Relaxed point defects in LaCuS2 (P21/c)

Each is one defect in a periodic cell, named by the atoms that it adds and removes. Nearby atoms may have rearranged, and its site needn't be the most stable one. Unless it was free, the lattice is the bulk crystal's, which may come from another functional.

One interstitial H atom (Cu12HLa12S24, charge +1), loosely relaxed in r2SCAN:
49
Lattice="-6.6189 -7.3104 -0.0359 1.0107 -7.3104 -6.8539 5.6083 -7.3104 6.8898" pbc="T T T"
La -3.666 -14.271 -5.477
S 0.289 -8.156 -5.279
La -1.305 -10.562 -4.774
Cu 0.059 -13.41 -3.738
Cu 0.097 -6.1 -3.627
S -3.351 -16.295 -3.406
S -2.22 -12.927 -3.418
S -3.401 -9.004 -3.428
Cu 1.011 -8.485 -3.065
La -4.208 -11.351 -1.976
La 2.346 -11.36 -2.023
S -0.26 -10.088 -1.871
S -0.243 -2.833 -1.863
S -0.201 -17.326 -1.812
Cu -0.903 -19.456 -1.639
S 0.786 -13.758 -1.53
S 0.828 -6.447 -1.499
La -1.833 -7.692 -1.387
La -1.862 -14.987 -1.341
Cu -0.401 -12.128 -0.327
Cu -0.411 -4.821 -0.322
S 4.014 -12.607 0.023
S -3.889 -9.309 0.014
S 2.678 -9.297 0.039
S -2.658 -5.321 0.003
S 2.721 -16.618 0.058
S -2.649 -12.619 0.052
Cu 0.469 -17.003 0.395
Cu 0.411 -9.774 0.368
Cu 0.453 -2.465 0.358
H -0.649 -19.676 0.919
La 1.876 -14.216 1.401
La 1.85 -6.915 1.404
S -0.778 -15.488 1.582
S -0.79 -8.151 1.565
S 0.256 -19.148 1.796
S 0.329 -11.797 1.892
S 0.304 -4.504 1.913
La -2.32 -10.553 2.083
La 4.216 -10.513 2.11
Cu -0.899 -13.456 3.007
S 3.437 -12.948 3.438
S 2.227 -8.974 3.483
S 3.428 -5.662 3.474
Cu -0.026 -8.471 3.743
Cu -0.021 -15.754 3.863
La 1.368 -11.377 4.855
S -0.202 -13.798 5.29
La 3.79 -7.797 5.562

One interstitial H atom (Cu12HLa12S24, charge -1), loosely relaxed in r2SCAN:
49
Lattice="-6.6189 -7.3104 -0.0359 1.0107 -7.3104 -6.8539 5.6083 -7.3104 6.8898" pbc="T T T"
La -3.784 -14.222 -5.47
S 0.209 -8.216 -5.316
La -1.373 -10.579 -4.837
S -5.399 -12.063 -4.596
Cu 0.09 -13.317 -3.677
S -3.406 -9.047 -3.461
Cu -0.047 -6.208 -3.487
S -3.424 -16.274 -3.435
S -2.18 -12.971 -3.441
Cu 0.92 -8.621 -3.167
S -0.251 -17.222 -2.202
La -4.291 -11.415 -2.03
La 2.401 -11.352 -2.021
S -0.289 -10.141 -1.905
S -0.287 -2.809 -1.88
S 0.829 -13.725 -1.529
La -1.821 -15.029 -1.4
La -1.908 -7.732 -1.361
S 0.75 -6.509 -1.383
Cu -0.404 -12.122 -0.346
Cu -0.357 -19.575 -0.249
Cu -0.459 -4.918 -0.239
H 0.976 -18.686 -0.144
S 2.751 -16.538 -0.039
S -2.653 -12.655 -0.002
S 4.031 -12.634 0.03
S -3.973 -9.311 -0.009
S 2.729 -9.339 0.034
S -2.727 -5.307 -0.014
Cu 0.481 -17.096 0.132
Cu 0.447 -9.722 0.252
Cu 0.389 -2.515 0.345
S -0.705 -15.642 1.448
La 1.862 -14.253 1.378
S -0.762 -8.156 1.433
La 1.868 -6.919 1.373
S 0.286 -11.847 1.869
S 0.292 -4.501 1.916
La -2.343 -10.524 2.01
La 4.338 -10.647 2.121
Cu -0.958 -13.27 3.182
S 2.262 -8.968 3.4
S 3.402 -5.613 3.437
S 3.33 -13.013 3.478
Cu 0.022 -8.404 3.58
Cu -0.058 -15.78 3.736
La 1.284 -11.331 4.795
S -0.188 -13.859 5.245
La 3.79 -7.716 5.465

One interstitial H atom (Cu12HLa12S24, atomic moments summing to 0.8 μB), relaxed in r2SCAN:
49
Lattice="-6.6189 -7.3104 -0.0359 1.0107 -7.3104 -6.8539 5.6083 -7.3104 6.8898" pbc="T T T"
La -3.744 -14.256 -5.464
S 0.222 -8.206 -5.318
La -1.363 -10.582 -4.823
S -5.426 -12.021 -4.72
Cu 0.071 -13.341 -3.695
Cu -0.04 -6.231 -3.592
S -3.4 -9.019 -3.457
S -3.41 -16.287 -3.438
S -2.197 -12.962 -3.44
Cu 0.936 -8.612 -3.161
S -0.271 -17.283 -2.1
La -4.274 -11.386 -2.055
La 2.401 -11.353 -2.031
S -0.278 -10.134 -1.896
S -0.281 -2.797 -1.893
S 0.819 -13.739 -1.538
S 0.764 -6.48 -1.457
La -1.849 -15.012 -1.4
La -1.885 -7.731 -1.37
Cu -0.405 -12.129 -0.348
Cu -0.446 -4.924 -0.262
Cu -0.321 -19.571 -0.155
H 0.979 -18.657 -0.139
S 2.75 -16.566 -0.022
S -2.663 -12.639 -0.01
S 4.026 -12.626 0.028
S -3.961 -9.321 -0.016
S 2.712 -9.325 0.032
S -2.717 -5.316 -0.019
Cu 0.492 -17.096 0.149
Cu 0.431 -9.725 0.279
Cu 0.398 -2.52 0.338
La 1.872 -14.244 1.381
La 1.857 -6.915 1.374
S -0.71 -15.609 1.456
S -0.78 -8.165 1.481
S 0.29 -11.846 1.873
S 0.286 -4.506 1.904
La -2.351 -10.557 2.022
La 4.276 -10.602 2.12
Cu -0.939 -13.308 3.175
S 2.227 -8.962 3.416
S 3.414 -5.637 3.435
S 3.346 -12.992 3.466
Cu -0.047 -15.797 3.733
Cu -0.027 -8.435 3.652
La 1.327 -11.342 4.78
S -0.192 -13.83 5.273
La 3.777 -7.716 5.466
